Relaxed structures: amorphous Sb23Te67Se10

A learned potential made each cell by melting and quenching, and DFT then relaxed it at 0 K.

A cell of the glass, with its volume free (Sb22Se10Te65), relaxed in r2SCAN+rVV10:
97
Lattice="15.0517 0 0 0 15.0517 0 0 0 15.0517" pbc="T T T"
Se 5.11 8.674 0.236
Sb 2.819 13.66 0.383
Sb 2.264 4.862 0.555
Te 9.062 12.069 0.584
Te 6.117 4.674 0.692
Te 8.856 7.906 0.836
Te 9.856 5.298 0.885
Te 9.581 1.678 1.084
Te 11.603 13.869 1.113
Te 5.251 12.368 1.237
Sb 2.739 8.911 1.342
Te 7.414 14.34 1.376
Te 14.231 10.663 1.514
Te 13.283 3.981 1.711
Te 3.778 1.434 2.063
Sb 5.967 7.179 2.246
Sb 7.878 3.467 2.526
Sb 12.014 6.463 2.661
Te 0.68 4.243 2.885
Se 3.349 6.844 2.944
Te 1.209 13.044 2.894
Te 13.426 0.445 3.011
Te 10.07 9.049 3.096
Se 6.106 1.255 3.161
Te 10.741 12.673 3.508
Sb 11.284 2.254 3.746
Te 3.837 11.356 3.734
Sb 12.819 10.098 3.933
Te 6.254 9.811 4.171
Te 14.416 7.704 4.25
Te 9.111 0.718 5.013
Te 10.863 5.288 5.025
Te 6.702 5.743 5.099
Te 14.748 12.217 5.232
Sb 12.53 14.097 5.298
Sb 4.471 3.732 5.407
Te 3.637 14.565 5.591
Sb 4.406 7.6 5.742
Te 1.997 1.757 5.838
Te 2.232 9.922 5.81
Sb 9.222 7.535 5.88
Se 9.487 11.43 6.074
Te 12.598 2.149 6.588
Sb 8.413 3.002 6.69
Te 14.717 3.912 6.723
Se 3.123 5.445 6.845
Sb 13.201 6.617 6.808
Te 7.35 10.092 6.922
Se 11.4 8.742 6.98
Te 5.8 2.38 7.5
Sb 1.89 13.435 7.508
Sb 9.745 13.473 7.636
Se 3.209 11.204 7.805
Te 0.355 8.071 8.135
Se 5.099 8.505 8.183
Te 13.907 11.339 8.161
Te 8.564 6.158 8.349
Te 7.021 13.644 8.322
Te 1.753 1.956 8.717
Te 9.622 1.732 8.965
Se 12.064 5.391 9.148
Sb 5.347 6.091 9.217
Te 13.437 13.891 9.213
Te 3.391 14.881 9.488
Sb 10.622 7.81 9.584
Te 8.429 9.891 9.847
Te 10.213 11.991 10.137
Te 7.678 0.312 10.463
Te 2.838 5.806 10.607
Te 12.642 10.161 10.646
Sb 14.108 5.121 10.747
Te 13.318 2.023 10.839
Te 14.832 8.087 10.831
Te 4.992 11.796 10.774
Te 9.598 4.22 10.971
Te 0.222 13.285 11.251
Se 6.308 7.314 11.41
Te 5.461 3.434 11.587
Sb 0.798 1.171 12.128
Te 3.655 9.951 12.294
Te 10.195 6.633 12.384
Te 11.172 14.273 12.745
Te 7.936 2.846 12.758
Sb 4.606 5.913 12.776
Te 6.327 13.132 12.817
Te 3.696 14.983 12.95
Te 11.706 1.887 13.123
Te 12.739 5.443 13.211
Te 8.197 11.006 13.204
Te 11.321 10.074 13.443
Te 0.571 3.903 13.501
Sb 13.599 12.961 13.678
Te 1.82 11.334 13.884
Te 4.568 2.155 14.529
Te 14.867 0.275 14.64
Te 1.256 7.272 14.594
Te 13.235 8.625 14.873

A cell of the glass, with its volume free (Sb24Se10Te69), relaxed in r2SCAN+rVV10:
103
Lattice="15.3147 0 0 0 15.3147 0 0 0 15.3147" pbc="T T T"
Te 2.975 3.606 0.145
Te 6.215 6.104 0.135
Te 10.719 12.102 0.221
Sb 10.78 4.18 0.335
Te 11.988 6.745 0.335
Te 0.853 6.523 0.673
Te 12.887 0.426 1.015
Sb 4.374 0.383 1.277
Te 9.373 8.613 1.451
Te 10.172 1.201 1.761
Te 2.076 14.118 1.78
Te 14.493 8.51 1.937
Te 8.319 5.906 1.957
Te 12.914 12.783 2.045
Te 6.175 13.536 2.249
Te 1.103 10.425 2.261
Sb 14.256 4.704 2.369
Te 7.48 2.846 2.478
Te 0.581 2.422 2.868
Te 7.824 10.339 2.865
Te 12.137 10.446 3.445
Te 3.34 7.595 3.487
Sb 9.941 14.016 3.53
Te 3.933 4.901 3.626
Te 4.521 1.633 3.839
Te 3.948 11.923 3.849
Te 11.749 3.656 3.912
Sb 13.359 1.074 4.435
Te 7.373 14.783 4.418
Te 11.318 7.442 4.592
Te 14.698 13.594 4.557
Se 0.005 5.873 4.688
Te 9.525 11.105 5.045
Te 8.516 3.18 5.068
Sb 1.613 3.893 5.104
Te 1.51 10.566 5.075
Sb 5.647 9.228 5.19
Te 2.675 0.185 5.377
Te 7.088 6.705 5.464
Se 11.061 15.172 5.565
Sb 12.532 12.554 6.097
Te 4.386 13.457 6.136
Sb 12.461 5.358 6.209
Sb 2.245 7.929 6.17
Te 6.151 2.718 6.587
Te 14.011 10.103 6.624
Te 7.113 11.252 6.701
Se 14.247 1.941 6.754
Sb 9.628 7.887 6.839
Se 4.158 9.3 7.306
Sb 0.2 14.94 7.516
Se 10.226 5.488 7.678
Se 3.731 5.404 7.835
Sb 7.978 0.367 7.928
Sb 6.321 5.3 7.857
Se 1.537 12.319 8.268
Te 11.975 9.318 8.44
Te 13.172 13.788 8.652
Te 11.365 2.135 8.767
Te 3.955 1.66 8.928
Te 14.052 6.915 8.927
Te 0.397 4.602 9.03
Te 9.617 13.479 8.956
Te 5.504 14.688 9.185
Te 1.051 8.577 9.304
Sb 14.731 11.141 9.347
Te 6.482 8.103 9.816
Te 7.916 11.496 9.84
Te 8.758 2.268 9.858
Te 1.219 0.742 10.045
Sb 3.815 6.523 10.377
Te 3.82 10.56 10.571
Sb 2.538 13.272 10.573
Te 12.983 2.554 10.916
Te 10.36 8.082 11.042
Sb 7.832 5.99 11.176
Te 5.506 4.373 11.309
Te 1.377 5.157 11.535
Te 11.729 5.683 11.56
Te 14.112 0.16 11.718
Se 11.793 11.689 11.686
Te 6.281 0.45 12.105
Te 0.361 12.298 12.06
Sb 2.06 9.493 12.524
Sb 5.863 9.378 12.556
Te 8.3 11.777 12.648
Te 9.839 4.059 12.931
Se 10.43 0.083 13.015
Te 2.903 2.645 12.961
Te 14.122 8.955 12.979
Se 3.923 7.607 13.175
Sb 11.409 9.695 13.305
Te 3.155 15.104 13.388
Te 6.04 13.231 13.5
Sb 12.194 13.561 13.566
Te 7.923 7.417 13.674
Sb 14.124 6.224 13.805
Te 7.265 1.989 14.349
Te 2.636 11.389 14.573
Te 0.719 15.105 14.857
Sb 8.794 14.968 14.958
Te 13.425 3.053 15.112
Te 5.223 10.677 15.302

A cell of the glass, with its volume free (Sb22Se10Te65), relaxed in r2SCAN+rVV10:
97
Lattice="15.0193 0 0 0 15.0193 0 0 0 15.0193" pbc="T T T"
Te 11.457 1.348 0.044
Te 14.879 5.557 0.231
Se 3.252 10.818 0.289
Sb 5.134 12.653 0.64
Sb 3.008 4.827 0.947
Te 14.064 0.458 0.989
Te 7.545 6.334 1.107
Te 7.535 14.905 1.121
Sb 14.128 8.097 1.243
Te 2.951 14.664 1.19
Te 3.566 7.541 1.316
Te 11.375 3.811 1.75
Sb 5.28 1.364 2.106
Te 10.845 10.432 2.241
Te 7.565 9.379 2.339
Te 13.524 11.344 2.394
Sb 14.118 3.698 2.611
Te 1.447 8.215 2.907
Te 10.557 14.708 3.101
Te 2.637 3.442 3.503
Sb 6.252 5.489 3.551
Sb 13.317 14.549 3.619
Te 7.836 11.805 3.847
Te 7.483 3.01 3.884
Te 5.025 12.094 3.87
Te 10.56 6.61 4.013
Sb 10.714 2.373 4.395
Te 13.752 5.908 4.388
Te 1.532 11.763 4.47
Te 4.963 14.777 4.521
Se 13.379 1.975 4.833
Te 7.927 7.356 4.904
Te 10.993 9.419 4.875
Sb 13.964 10.416 5.057
Te 8.269 14.661 5.637
Te 2.438 5.096 5.792
Te 1.162 14.16 5.781
Te 12.111 12.273 6.121
Te 11.444 4.895 6.313
Sb 1.711 8.533 6.428
Te 4.557 8.948 6.623
Te 5.112 5.126 6.67
Te 5.529 2.388 6.913
Te 10.479 0.83 6.982
Te 5.733 11.933 7.335
Te 8.752 4.994 7.507
Se 11.285 8.251 7.656
Te 13.804 7.443 7.908
Se 1.003 10.621 7.947
Te 1.523 2.406 8.035
Te 2.906 13.796 7.973
Te 13.919 13.736 8.089
Te 6.812 14.506 8.127
Se 1.841 6.784 8.375
Te 12.575 2.847 8.545
Se 9.26 11.679 8.557
Sb 8.472 2.512 8.811
Sb 11.718 10.598 9.071
Te 7.726 7.973 9.263
Sb 4.076 2.941 9.354
Sb 3.565 8.874 9.386
Te 1.023 0.116 9.624
Sb 9.884 13.953 9.698
Te 14.649 9.414 9.772
Te 5.38 11.315 9.999
Sb 14.871 4.399 10.168
Sb 10.266 6.907 10.223
Te 4.574 0.371 10.437
Te 10.668 2.951 10.554
Te 12.51 13.303 10.583
Sb 8.054 10.254 10.893
Te 7.091 3.914 11.134
Te 4.994 7.084 11.052
Se 10.879 9.297 11.296
Te 13.315 6.5 11.467
Te 1.381 11.978 11.467
Te 13.929 2.179 11.652
Te 2.278 4.308 12.011
Te 2.596 7.876 12.393
Te 8.823 13.525 12.38
Sb 6.76 1.437 12.47
Sb 3.714 10.521 12.791
Te 9.322 6.116 12.921
Se 5.202 13.346 13.123
Te 6.539 8.999 13.2
Sb 3.153 0.024 13.29
Te 0.952 2.491 13.604
Te 0.009 13.073 13.606
Sb 12.213 5.256 13.73
Te 13.122 11.063 13.801
Se 4.69 2.083 13.964
Se 14.906 9.149 14.037
Te 10.916 13.478 14.13
Te 5.658 4.899 14.722
Te 10.984 7.598 14.686
Te 8.463 2.199 14.82
Te 7.703 10.906 14.92

A cell of the glass, with its volume free (Sb24Se10Te69), relaxed in r2SCAN+rVV10:
103
Lattice="15.3113 0 0 0 15.3113 0 0 0 15.3113" pbc="T T T"
Te 14.613 14.767 0
Sb 9.506 0.563 0.116
Te 1.405 5.849 0.163
Te 13.649 9.882 0.237
Te 1.849 8.679 0.299
Te 13.132 1.892 0.407
Te 5.117 2.365 0.577
Te 9.538 11.206 0.589
Sb 12.155 12.259 0.844
Te 3.719 15.278 0.824
Te 12.186 4.858 0.981
Te 6.117 9.686 1.224
Se 8.995 2.872 1.347
Te 0.995 11.823 1.265
Se 7.562 14.653 1.391
Sb 3.774 5.299 1.65
Se 7.507 7.657 1.971
Sb 14.713 3.889 2.202
Te 1.381 0.292 2.349
Sb 7.115 1.582 2.609
Te 11.646 8.15 2.616
Te 3.415 11.824 2.609
Te 11.324 14.938 2.841
Te 14.564 10.759 3.185
Te 3.52 7.661 3.294
Sb 9.144 9.798 3.509
Se 14.968 6.381 3.64
Te 2.2 3.496 3.77
Te 10.275 6.033 3.823
Te 13.867 14.795 4.146
Se 5.114 15.011 4.131
Se 13.173 3.043 4.155
Sb 6.347 7.408 4.489
Sb 2.789 13.886 4.634
Te 9.514 0.555 4.749
Se 6.67 4.726 4.676
Se 10.356 11.862 4.704
Te 6.345 10.539 4.768
Sb 1.854 5.954 5.136
Sb 8.268 13.258 5.302
Sb 4.691 2.017 5.43
Te 15.141 12.449 5.37
Sb 13.26 5.391 5.559
Te 9.183 7.796 5.769
Sb 0.327 1.901 5.903
Te 1.899 10.186 5.947
Te 14.129 8.431 6.044
Sb 12.19 0.432 6.703
Te 10.379 3.761 6.875
Te 3.791 12.026 6.901
Te 2.745 0.726 7.038
Te 6.979 1.508 7.147
Te 0.098 4.423 7.269
Sb 6.696 4.912 7.268
Te 5.352 7.584 7.441
Te 7.1 9.828 7.421
Te 11.728 12.992 7.517
Te 3.927 4.39 7.731
Se 14.446 0.627 7.961
Te 8.702 13.367 8.142
Te 5.93 14.365 8.172
Te 12.781 9.399 8.257
Sb 1.264 8.909 8.404
Te 11.727 5.69 8.646
Te 10.454 1.691 8.822
Te 14.82 10.954 9.409
Te 3.469 10.176 9.718
Sb 12.978 3.192 9.835
Te 1.671 14.086 9.849
Te 4.366 2.428 10.003
Te 12.45 13.231 10.178
Te 13.813 7.153 10.388
Te 8.449 8.639 10.374
Te 10.425 10.815 10.416
Te 1.483 1.478 10.636
Te 8.405 4.418 10.581
Te 6.197 6.014 10.827
Sb 4.234 13.351 10.845
Te 0.025 4.858 10.913
Te 9.059 15.273 11.389
Te 2.889 8.005 11.464
Te 14.058 1.036 11.739
Sb 10.518 5.962 11.837
Se 11.557 3.469 12.092
Te 4.402 4.372 12.212
Te 12.067 9.568 12.221
Te 4.929 0.369 12.346
Te 0.778 11.639 12.578
Te 6.818 12.01 12.697
Sb 0.576 8.848 12.998
Te 7.601 9.319 12.962
Te 8.35 1.923 13.253
Sb 14.271 3.393 13.33
Te 3.331 12.159 13.445
Te 9.286 13.233 13.389
Sb 2.265 0.195 13.519
Te 12.466 13.653 13.704
Te 1.838 2.964 14.061
Te 9.017 6.409 14.218
Sb 4.582 8.82 14.198
Te 13.145 6.497 14.271
Te 5.346 6.16 14.605
Sb 10.97 8.521 14.954

A cell of the glass, with its volume free (Sb22Se10Te65), relaxed in r2SCAN+rVV10:
97
Lattice="14.9769 0 0 0 14.9769 0 0 0 14.9769" pbc="T T T"
Te 8.579 8.569 0.023
Te 5.555 9.693 0.014
Te 8.15 0.952 0.092
Te 11.795 13.708 0.186
Sb 11.504 10.496 0.388
Te 7.069 13.217 0.502
Se 11.099 7.861 0.608
Te 1.077 12.996 0.587
Te 3.045 14.966 1.253
Te 14.611 5.523 1.424
Te 5.134 2.603 1.605
Sb 2.539 4.091 1.554
Te 1.799 9.263 1.736
Sb 4.328 7.934 1.901
Te 13.91 10.816 1.927
Sb 13.928 0.162 1.957
Te 9.281 4.467 2.217
Te 9.785 13.765 2.157
Te 7.2 6.29 2.597
Te 12.054 2.265 2.74
Te 3.881 12.003 3.009
Te 10.53 11.128 3.069
Te 1.35 1.476 3.157
Se 13.248 8.804 3.45
Te 7.653 10.454 3.405
Sb 0.492 7.427 3.481
Sb 5.676 14.143 3.485
Sb 5.75 4.112 4.063
Te 3.234 5.53 4.075
Te 4.853 9.766 4.367
Te 12.757 5.692 4.515
Te 8.144 1.91 4.578
Sb 10.912 0.859 4.9
Te 13.242 13.642 4.875
Te 7.684 12.718 5.007
Te 8.661 7.881 5.123
Sb 1.179 13.935 5.205
Sb 14.269 3.402 5.367
Te 3.616 2.366 5.478
Te 1.337 10.987 5.64
Te 4.286 14.734 6.071
Te 9.496 5.351 6.162
Sb 13.582 10.493 6.327
Te 9.977 9.651 6.947
Te 12.13 2.439 6.991
Te 12.216 6.754 7.024
Se 0.506 4.932 7.113
Te 5.278 4.909 7.058
Te 7.219 0.921 7.172
Te 5.261 11.502 7.313
Se 14.376 8.245 7.36
Te 2.717 7.964 7.634
Se 0.92 14.892 7.59
Te 10.262 13.022 7.772
Sb 13.271 14.274 7.769
Te 5.432 7.468 8.105
Sb 2.69 10.682 8.381
Sb 1.769 3.193 8.549
Te 8.136 5.232 8.597
Se 13.866 11.785 8.604
Te 9.551 0.596 8.718
Te 8.424 9.289 9.181
Te 6.881 12.066 9.623
Te 10.183 6.59 10.036
Te 6.324 14.891 10.116
Se 2.648 5.064 10.174
Te 3.694 13.982 10.191
Te 14.456 2.68 10.281
Sb 11.269 11.938 10.344
Sb 4.908 3.776 10.608
Sb 11.323 4.004 10.577
Se 13.815 6.819 10.609
Sb 0.027 9.437 10.76
Te 12.435 14.468 10.905
Te 4.348 9.933 11.09
Te 2.128 1.055 11.169
Te 8.899 2.678 11.379
Te 1.24 12.144 11.39
Te 6.223 6.054 11.598
Sb 0.041 4.911 12.067
Te 2.284 8.296 12.126
Te 8.911 9.408 12.294
Te 9.044 12.261 12.262
Se 13.209 10.065 12.586
Sb 12.25 7.48 12.842
Te 10.031 0.513 12.927
Se 4.917 2.741 13.001
Te 14.67 13.648 13.126
Te 12.341 4.38 13.2
Sb 3.357 11.112 13.553
Te 4.784 13.675 13.829
Te 1.663 2.515 13.892
Sb 6.003 4.789 14.238
Te 14.684 7.458 14.399
Te 14.083 1.752 14.53
Te 9.059 3.908 14.478
Te 3.404 6.095 14.659

A cell of the glass, with its volume free (Sb24Se10Te69), relaxed in r2SCAN+rVV10:
103
Lattice="15.2522 0 0 0 15.2522 0 0 0 15.2522" pbc="T T T"
Te 4.258 14.881 0.428
Te 3.365 8.517 0.649
Te 0.657 11.786 0.638
Te 15.14 5.943 0.694
Te 11.2 10.467 0.926
Sb 6.154 7.99 1.38
Sb 2.896 5.451 1.518
Se 15.225 0.319 1.658
Se 2.327 2.861 1.906
Te 14.385 8.361 1.946
Te 3.236 12.129 1.939
Te 6.721 2.512 2.058
Te 13.203 3.999 2.099
Te 6.805 14.655 2.351
Te 5.71 5.265 2.499
Te 9.399 7.637 2.559
Sb 13.069 14.531 2.611
Te 11.202 1.981 2.677
Sb 0.138 2.462 3.323
Te 14.565 12.17 3.446
Te 11.494 11.034 3.683
Te 8.237 11.299 3.772
Sb 9.457 4.087 3.913
Sb 1.834 13.705 3.879
Te 5.27 8.493 4.023
Sb 0.982 9.196 4.014
Te 9.013 15.058 4.176
Te 4.506 0.412 4.287
Sb 12.133 8.196 4.386
Te 2.416 6.734 4.583
Te 5.561 11.429 4.708
Te 0.071 5.258 4.909
Sb 8.215 8.49 4.974
Te 12.972 0.823 5.056
Te 8.217 2.08 5.513
Te 11.657 4.894 5.542
Te 7.674 5.6 5.974
Te 2.328 11.855 6.005
Te 4.601 3.943 6.077
Te 14.384 8.879 6.144
Te 2.682 1.885 6.281
Te 5.496 13.984 6.265
Sb 8.674 12.963 6.624
Te 15.176 15.027 6.611
Sb 14.811 12.134 6.678
Te 11.527 12.514 6.717
Te 10.629 8.716 6.808
Te 0.43 3.965 7.351
Sb 9.99 5.885 7.633
Te 7.276 10.318 7.686
Te 2.548 8.519 7.862
Sb 4.893 5.898 8.191
Te 13.297 5.154 8.623
Te 6.232 1.712 8.872
Te 5.362 12.053 8.927
Te 9.744 3.053 9.009
Se 8.908 14.085 9.032
Te 12.434 2.479 9.139
Sb 3.296 1.768 9.457
Te 15.228 11.658 9.467
Sb 11.099 12.783 9.547
Te 3.057 14.174 9.567
Sb 1.229 6.711 9.713
Te 6.786 4.358 9.828
Te 9.016 9.724 9.848
Te 13.331 9.145 9.939
Sb 15.054 14.52 10.008
Se 0.429 2.183 10.114
Se 3.305 5.136 10.112
Sb 3.345 10.107 10.088
Se 12.427 14.921 10.339
Se 5.349 8.519 10.489
Te 11.858 6.889 10.798
Te 15.082 4.203 11.627
Sb 6.817 10.524 11.554
Te 8.361 6.458 11.819
Sb 6.526 1.721 11.866
Te 9.701 1.229 12.048
Se 6.43 14.39 12.028
Se 3.763 1.857 12.126
Te 1.498 8.325 12.088
Te 13.255 10.677 12.461
Sb 3.871 14.372 12.545
Te 9.367 12.381 12.562
Sb 11.473 3.451 12.695
Te 0.357 14.415 12.864
Te 10.624 9.89 12.995
Te 1.413 11.85 13.132
Te 13.286 6.512 13.316
Sb 3.988 7.554 13.293
Te 7.612 8.734 13.664
Te 4.494 11.442 13.743
Te 7.551 4.864 13.908
Te 3.407 4.873 13.967
Te 13.195 1.681 14.108
Te 0.421 3.146 14.118
Te 9.808 0.592 14.807
Te 5.354 2.103 14.935
Sb 10.002 4.187 15.145
Te 11.174 6.763 15.146
Te 12.902 12.4 15.086
Te 8.45 13.376 15.071
Se 6.64 10.824 15.234
